RbPSSe2 (Immm)

RbPSSe2 was modelled from CsPSSe2 (Immm; itself a constructed crystal) by replacing Cs by Rb.

Our DFT code relaxed the cell in HSE06, with our DFT code's soft PAW datasets, plane waves to 420 eV, Gaussian smearing of 0.02 eV. A copy was also relaxed with r2SCAN (our DFT code) and r2SCAN+SOC (our DFT code).

Computing times, on virtual CPUs of a shared AMD EPYC server
Method | k-points | One run
HSE06 (our DFT code) | 5×5×5 | 53 s on 6 CPUs
r2SCAN (our DFT code) | 5×5×5 | 76 s on 1 CPU
r2SCAN+SOC (our DFT code) | 5×5×5 | 81 s on 2 CPUs
TM (VASP) | 5×5×5 | not given
One run is the wall time to compute the 10-atom cell from scratch, at fixed geometry with those k-points, plus any analysis of its bands, orbitals and charges, which differs between methods.

The formation energy's elemental references include orthorhombic P and the S8 molecule.

The crystal is orthorhombic (Immm). Its primitive cell in POSCAR format:
RbPSSe2
1.0
-3.6911 4.8195 -4.5826
3.6911 4.8195 4.5826
3.6911 -4.8195 -4.5826
P S Se Rb
2 2 4 2
Direct
0.3465 0.3465 0
0.6535 0.6535 0
0.6685 0.5 0.1685
0.3315 0.5 0.8315
0.2325 0.4791 0.2467
0.7675 0.5209 0.7533
0.2325 0.9858 0.7533
0.7675 0.0142 0.2467
0.2569 0 0.2569
0.7431 0 0.7431

P has 2 S at 2.14 and 2 Se at 2.13 Å.

Method | Band gap (eV) | Formation energy (eV/atom) | Volume per atom (Å³) | Highest TO phonon at Γ (cm⁻¹)
HSE06 | 2.26 | −0.657 | 32.61 | 532
r2SCAN | 1.49 | −0.706 | 30.94 | 519
r2SCAN+SOC | 1.48 | −0.706 | 30.95 | n/a

In HSE06 the gap is nearly direct. Local-orbital PBEsol in the program SIESTA disagrees on the band gap, giving 0.90 eV.

At 0 K, HSE06 finds no imaginary vibration at the zone centre, though PBEsol in our DFT code finds almost no stiffness against one strain.